Relaxed crystal structures

RbNa2BO3 (Pmmn), relaxed in r2SCAN:
{"group": "Pmmn", "origin": 2, "cell": {"a": 7.198, "b": 5.428, "c": 6.768}, "sites": [["Rb", "2b", 0.75, 0.25, 0.5141], ["Na", "4c", 0, 0, 0], ["B", "2a", 0.25, 0.25, 0.8213], ["O", "2a", 0.25, 0.25, 0.0325], ["O", "4f", 0.079, 0.25, 0.7314]]}

RbK2BO3 (Pmmn), relaxed in r2SCAN:
{"group": "Pmmn", "origin": 2, "cell": {"a": 7.091, "b": 7.282, "c": 7.389}, "sites": [["Rb", "2b", 0.75, 0.25, 0.5469], ["K", "4c", 0, 0, 0], ["B", "2a", 0.25, 0.25, 0.8208], ["O", "2a", 0.25, 0.25, 0.0131], ["O", "4f", 0.0758, 0.25, 0.7364]]}

RbK2AlO3 (C2/m), relaxed in r2SCAN:
{"group": "C2/m", "cell": {"a": 7.295, "b": 10.922, "c": 6.475, "beta": 103.85}, "sites": [["Rb", "4i", 0.6304, 0, 0.3422], ["K", "4g", 0, 0.2621, 0], ["K", "4h", 0, 0.195, 0.5], ["Al", "4i", 0.1614, 0, 0.1416], ["O", "4i", 0.0864, 0, 0.8504], ["O", "8j", 0.2794, 0.133, 0.2546]]}

RbK4AlO4 (Pmmn), relaxed in r2SCAN:
{"group": "Pmmn", "origin": 2, "cell": {"a": 8.259, "b": 7.589, "c": 6.192}, "sites": [["Rb", "2b", 0.25, 0.75, 0.37], ["K", "8g", 0.9405, 0.982, 0.2346], ["Al", "2a", 0.25, 0.25, 0.2796], ["O", "4e", 0.25, 0.051, 0.1179], ["O", "4f", 0.0675, 0.25, 0.4425]]}

RbK3ZnO3 (P1), relaxed in PBEsol:
{"group": "P1", "cell": {"a": 6.278, "b": 4.542, "c": 6.929, "alpha": 111.94, "beta": 107.33, "gamma": 99.35}, "sites": [["Rb", "1a", 0, 0, 0], ["K", "1a", 0.3583, 0.4911, 0.7372], ["K", "1a", 0.5745, 0.2681, 0.1196], ["K", "1a", 0.8142, 1.0302, 0.482], ["Zn", "1a", 0.3005, 0.7573, 0.4048], ["O", "1a", 0.0158, 0.5204, 0.3952], ["O", "1a", 0.5532, 1.0021, 0.7], ["O", "1a", 0.3631, 0.7249, 0.1478]]}

RbK3ZnO3 (P1), relaxed in r2SCAN:
{"group": "P1", "cell": {"a": 6.349, "b": 4.536, "c": 6.951, "alpha": 111.97, "beta": 107.28, "gamma": 100.1}, "sites": [["Rb", "1a", 0, 0, 0], ["K", "1a", 0.3606, 0.499, 0.7415], ["K", "1a", 0.5794, 0.2788, 0.1248], ["K", "1a", 0.8206, 0.0467, 0.4871], ["Zn", "1a", 0.3069, 0.7704, 0.4103], ["O", "1a", 0.022, 0.5431, 0.4039], ["O", "1a", 0.5606, 0.0167, 0.7048], ["O", "1a", 0.3659, 0.7314, 0.1519]]}

RbK3SnO3 (P1), relaxed in r2SCAN:
{"group": "P1", "cell": {"a": 6.761, "b": 6.119, "c": 6.277, "alpha": 116.75, "beta": 90.93, "gamma": 112.65}, "sites": [["Rb", "1a", 0, 0.95, 0.99], ["K", "1a", 0.2548, 0.4244, 0.7318], ["K", "1a", 0.5524, 0.2555, 0.1442], ["K", "1a", 0.6607, -0.053, 0.4867], ["Sn", "1a", 0.1173, 0.6591, 0.3881], ["O", "1a", -0.091, 0.3338, 0.4169], ["O", "1a", 0.3377, -0.1185, 0.7174], ["O", "1a", 0.3051, 0.4994, 0.1814]]}

RbNa3SnO3 (P21), relaxed in r2SCAN:
{"group": "P2_1", "cell": {"a": 6.32, "b": 6.262, "c": 8.485, "beta": 91.71}, "sites": [["Rb", "2a", 0.2626, 0.64, -0.0126], ["Na", "2a", 0.2108, 0.9504, 0.2992], ["Na", "2a", 0.0376, 0.7881, 0.5634], ["Na", "2a", 0.3691, 0.4669, 0.4653], ["Sn", "2a", 0.2018, 0.1781, 0.7463], ["O", "2a", 0.1079, 0.5967, 0.294], ["O", "2a", 0.152, 0.4917, 0.6987], ["O", "2a", 0.2964, 0.1006, 0.5266]]}

RbNa3PbO3 (P21), relaxed in r2SCAN:
{"group": "P2_1", "cell": {"a": 6.392, "b": 6.289, "c": 8.496, "beta": 91.92}, "sites": [["Rb", "2a", 0.2624, 0.64, 0.9871], ["Na", "2a", 0.2033, 0.9409, 0.302], ["Na", "2a", 0.0287, 0.7843, 0.5618], ["Na", "2a", 0.3688, 0.4643, 0.4724], ["Pb", "2a", 0.2092, 0.1655, 0.7575], ["O", "2a", 0.1162, 0.5873, 0.2909], ["O", "2a", 0.1503, 0.4944, 0.703], ["O", "2a", 0.2978, 0.0958, 0.5227]]}

RbNa3SnO3 (P-3), relaxed in r2SCAN:
{"group": "P-3", "cell": {"a": 6.449, "c": 10.062}, "sites": [["Rb", "2d", "1/3", "2/3", 0.1459], ["Na", "6g", 0.0607, 0.3433, 0.4092], ["Sn", "2d", "1/3", "2/3", 0.7508], ["O", "6g", 0.0578, 0.3918, 0.6482]]}

RbNa3SnO3 (C2), relaxed in r2SCAN:
{"group": "C2", "cell": {"a": 17.765, "b": 6.252, "c": 6.23, "beta": 105.79}, "sites": [["Rb", "2a", 0, 0.63, 0], ["Rb", "2b", 0, -0.0233, 0.5], ["Sn", "4c", 0.8709, 0.1426, 0.8862], ["Na", "4c", 0.8492, 0.3894, 0.3021], ["Na", "4c", 0.7858, 0.7476, 0.9985], ["Na", "4c", 0.7674, 0.9337, 0.3832], ["O", "4c", 0.8569, 0.0459, 0.1887], ["O", "4c", 0.8527, 0.456, 0.939], ["O", "4c", 0.7582, 0.0724, 0.7108]]}

RbNa3SnO3 (R-3), relaxed in r2SCAN:
{"group": "R-3", "cell": {"a": 6.488, "c": 29.727}, "sites": [["Rb", "6c", 0, 0, 0.1143], ["Sn", "6c", 0, 0, 0.2494], ["Na", "18f", 0.079, 0.3694, 0.0305], ["O", "18f", 0.9241, 0.6192, 0.0489]]}

RbNa3GeO3 (P21), relaxed in r2SCAN:
{"group": "P2_1", "cell": {"a": 6.121, "b": 6.14, "c": 8.351, "beta": 91.34}, "sites": [["Rb", "2a", 0.2585, 0.64, 0.9817], ["Na", "2a", 0.2231, 0.9486, 0.2976], ["Na", "2a", 0.046, 0.7909, 0.5665], ["Na", "2a", 0.3699, 0.4621, 0.4552], ["Ge", "2a", 0.1935, 0.1873, 0.732], ["O", "2a", 0.0944, 0.5984, 0.291], ["O", "2a", 0.1531, 0.4782, 0.6924], ["O", "2a", 0.2924, 0.1026, 0.5335]]}
